Relaxed crystal structures

Cu3Pa7O19 (P63/m), relaxed in r2SCAN+U:
{"group": "P6_3/m", "cell": {"a": 6.878, "c": 21.474}, "sites": [["Cu", "6g", 0.5, 0, 0], ["Pa", "2b", 0, 0, 0], ["Pa", "12i", 0.3342, 0.022, 0.1527], ["O", "12i", 0.2907, 0.0157, 0.0498], ["O", "12i", 0.3337, 0.4092, 0.1553], ["O", "4e", 0, 0, 0.1373], ["O", "4f", "2/3", "1/3", 0.1394], ["O", "6h", 0.3301, 0.0516, 0.25]]}

Cu3TiTa3O11 (Cc), relaxed in r2SCAN+U:
{"group": "Cc", "cell": {"a": 10.916, "b": 6.068, "c": 13.046, "beta": 106.3}, "sites": [["Cu", "4a", 0, 0.7581, 0], ["Cu", "4a", 0.2302, -0.0079, 0.0069], ["Cu", "4a", 0.2329, 0.5076, 0.0005], ["Ta", "4a", -0.0189, 0.2627, 0.0051], ["Ta", "4a", 0.239, 0.6184, 0.7515], ["Ti", "4a", 0.4094, 0.0773, 0.7537], ["Ta", "4a", 0.0572, 0.0658, 0.7559], ["O", "4a", 0.2367, -0.0262, 0.7546], ["O", "4a", 0.1339, 0.3503, 0.7565], ["O", "4a", 0.3645, 0.3769, 0.7503], ["O", "4a", 0.4005, 0.7551, 0.727], ["O", "4a", 0.5763, 0.2328, 0.7761], ["O", "4a", 0.9676, 0.5135, 0.9079], ["O", "4a", 0.0745, 0.0889, 0.9127], ["O", "4a", 0.8204, 0.1371, 0.9103], ["O", "4a", 0.006, 0.9928, 0.0969], ["O", "4a", 0.8907, 0.4033, 0.0953], ["O", "4a", 0.1538, 0.3653, 0.0932]]}

Cu3TiTa3O11 (Cc), relaxed in r2SCAN:
{"group": "Cc", "cell": {"a": 10.916, "b": 6.056, "c": 13.035, "beta": 106.33}, "sites": [["Cu", "4a", 0, 0.7561, 0], ["Cu", "4a", 0.2338, -0.0083, 0.006], ["Cu", "4a", 0.238, 0.5057, 0.0009], ["Ta", "4a", -0.0147, 0.264, 0.0053], ["Ta", "4a", 0.2426, 0.6191, 0.7519], ["Ti", "4a", 0.4126, 0.0781, 0.7531], ["Ta", "4a", 0.0608, 0.0668, 0.7557], ["O", "4a", 0.2402, -0.0258, 0.7543], ["O", "4a", 0.137, 0.3511, 0.7562], ["O", "4a", 0.3668, 0.3756, 0.75], ["O", "4a", 0.4039, 0.7548, 0.7273], ["O", "4a", 0.5791, 0.2333, 0.7748], ["O", "4a", 0.9704, 0.5157, 0.9078], ["O", "4a", 0.0794, 0.0891, 0.913], ["O", "4a", 0.8236, 0.1349, 0.9108], ["O", "4a", 0.0097, 0.9903, 0.0959], ["O", "4a", 0.8923, 0.4036, 0.0943], ["O", "4a", 0.1582, 0.3671, 0.0925]]}

Cu2TiTa3O11 (Cc), relaxed in r2SCAN+U:
{"group": "Cc", "cell": {"a": 11.01, "b": 6.017, "c": 12.894, "beta": 106}, "sites": [["Cu", "4a", 0.985, 0.7893, 0.004], ["Cu", "4a", 0.2016, 0.5103, 0.0161], ["Ta", "4a", 0.9462, 0.2729, 0.0206], ["Ta", "4a", 0.206, 0.6191, 0.7668], ["Ti", "4a", 0.3724, 0.0748, 0.7614], ["Ta", "4a", 0.0268, 0.0633, 0.776], ["O", "4a", 0.2038, 0.968, 0.7676], ["O", "4a", 0.1049, 0.3439, 0.7845], ["O", "4a", 0.3244, 0.3685, 0.7613], ["O", "4a", 0.3692, 0.748, 0.7444], ["O", "4a", 0.542, 0.2288, 0.7877], ["O", "4a", 0.9401, 0.5278, 0.9235], ["O", "4a", 0.0289, 0.0542, 0.9297], ["O", "4a", 0.7863, 0.146, 0.927], ["O", "4a", 0.9754, -0.0088, 0.1113], ["O", "4a", 0.8669, 0.4147, 0.1113], ["O", "4a", 0.1191, 0.3784, 0.107]]}

Cu2TiTa3O11 (Cc), relaxed in r2SCAN+U:
{"group": "Cc", "cell": {"a": 11.086, "b": 6.076, "c": 12.671, "beta": 106.45}, "sites": [["Cu", "4a", 0.985, 0.7871, 0.004], ["Cu", "4a", 0.2107, 0.5086, 0.0178], ["Ti", "4a", 0.9601, 0.2671, 0.0201], ["Ta", "4a", 0.2106, 0.6182, 0.7691], ["Ta", "4a", 0.3829, 0.0676, 0.7585], ["Ta", "4a", 0.034, 0.0668, 0.774], ["O", "4a", 0.2102, 0.9734, 0.7671], ["O", "4a", 0.1, 0.3545, 0.7795], ["O", "4a", 0.3206, 0.3581, 0.7578], ["O", "4a", 0.3709, 0.7384, 0.7426], ["O", "4a", 0.5484, 0.2371, 0.7881], ["O", "4a", 0.9514, 0.5237, 0.9225], ["O", "4a", 0.0315, 0.0509, 0.9267], ["O", "4a", 0.7936, 0.1457, 0.9272], ["O", "4a", 0.9773, 0.9932, 0.1108], ["O", "4a", 0.8821, 0.4251, 0.1073], ["O", "4a", 0.1268, 0.3676, 0.1061]]}

Cu3TiTa3O11 (C2), relaxed in r2SCAN:
{"group": "C2", "cell": {"a": 6.058, "b": 10.898, "c": 12.555, "beta": 89.73}, "sites": [["Cu", "2a", 0, 0.185, 0], ["Cu", "4c", 0.2689, 0.9115, -0.0042], ["Cu", "2b", 0, 0.8279, 0.5], ["Cu", "4c", 0.271, 0.0931, 0.4955], ["Ta", "2a", 0, 0.6643, 0], ["Ta", "2b", 0, 0.3268, 0.5], ["Ta", "4c", 0.3684, 0.0078, 0.7446], ["Ti", "4c", 0.8285, 0.1777, 0.7528], ["Ta", "4c", 0.8164, 0.8258, 0.7534], ["O", "4c", 0.7232, 1.0049, 0.7502], ["O", "4c", 0.1, 0.9018, 0.7534], ["O", "4c", 0.1276, 0.1346, 0.7478], ["O", "4c", 0.506, 0.1784, 0.7245], ["O", "4c", 0.9828, 0.3374, 0.7746], ["O", "4c", 0.2633, 0.6786, 0.9058], ["O", "4c", 0.8452, 0.7941, 0.9106], ["O", "4c", 0.8785, 0.5353, 0.9069], ["O", "4c", 0.2628, 0.33, 0.5943], ["O", "4c", 0.8518, 0.2116, 0.5935], ["O", "4c", 0.8799, 0.4741, 0.5893]]}

Cu3TiTa3O11 (C2221), relaxed in r2SCAN:
{"group": "C222_1", "cell": {"a": 6.365, "b": 10.371, "c": 12.549}, "sites": [["Cu", "4b", 0, 0.1813, 0.25], ["Cu", "8c", 0.261, 0.9109, 0.2495], ["Ta", "4b", 0, 0.6584, 0.25], ["Ti", "4a", 0.3392, 0, 0], ["Ta", "8c", 0.8259, 0.1858, 0.0008], ["O", "4a", 0.8133, 0, 0], ["O", "8c", 0.1402, 0.1375, 0.0037], ["O", "8c", 0.5125, 0.1544, 0.9768], ["O", "8c", 0.263, 0.6797, 0.1606], ["O", "8c", 0.8642, 0.7957, 0.1562], ["O", "8c", 0.8794, 0.5286, 0.1566]]}

Cu3TiTa3O11 (C2), relaxed in r2SCAN+U:
{"group": "C2", "cell": {"a": 6.07, "b": 10.902, "c": 12.567, "beta": 89.69}, "sites": [["Cu", "2a", 0, 0.187, 0], ["Cu", "4c", 0.2707, 0.9107, 0.995], ["Cu", "2b", 0, 0.8258, 0.5], ["Cu", "4c", 0.2739, 0.0935, 0.495], ["Ta", "2a", 0, 0.6651, 0], ["Ta", "2b", 0, 0.328, 0.5], ["Ta", "4c", 0.3677, 0.0083, 0.745], ["Ti", "4c", 0.8279, 0.1779, 0.7526], ["Ta", "4c", 0.8156, 0.8259, 0.7533], ["O", "4c", 0.7226, 0.0051, 0.7503], ["O", "4c", 0.0991, 0.9027, 0.7533], ["O", "4c", 0.1289, 0.136, 0.7477], ["O", "4c", 0.5064, 0.179, 0.7237], ["O", "4c", 0.9822, 0.3379, 0.7754], ["O", "4c", 0.2609, 0.6791, 0.9052], ["O", "4c", 0.8456, 0.7933, 0.9098], ["O", "4c", 0.88, 0.5368, 0.9065], ["O", "4c", 0.2605, 0.3299, 0.5948], ["O", "4c", 0.8528, 0.2132, 0.5938], ["O", "4c", 0.8816, 0.4736, 0.5902]]}

Cu3TiTa3O11 (P6322), relaxed in r2SCAN+U:
{"group": "P6_322", "cell": {"a": 6.211, "c": 12.376}, "sites": [["Cu", "6h", 0.1839, 0.3678, 0.25], ["Ti", "2d", "1/3", "2/3", 0.75], ["Ta", "6g", 0.3627, 0, 0], ["O", "6g", 0.7508, 0, 0], ["O", "4f", "1/3", "2/3", 0.0287], ["O", "12i", 0.9375, 0.3589, 0.1572]]}

Cu3TiTa3O11 (C2/c), relaxed in r2SCAN+U:
{"group": "C2/c", "cell": {"a": 10.404, "b": 6.36, "c": 13.016, "beta": 105.55}, "sites": [["Cu", "4a", 0, 0, 0], ["Cu", "4b", 0, 0.5, 0], ["Cu", "4c", 0.25, 0.25, 0], ["Ta", "4d", 0.25, 0.25, 0.5], ["Ti", "4e", 0, 0.4047, 0.25], ["Ta", "8f", 0.1867, 0.0772, 0.7526], ["O", "4e", 0, 0.9375, 0.25], ["O", "8f", 0.1378, 0.3916, 0.7522], ["O", "8f", 0.1479, 0.7642, 0.7264], ["O", "8f", 0.7346, 0.5131, 0.9101], ["O", "8f", 0.8456, 0.1085, 0.9059], ["O", "8f", 0.5815, 0.1403, 0.9067]]}
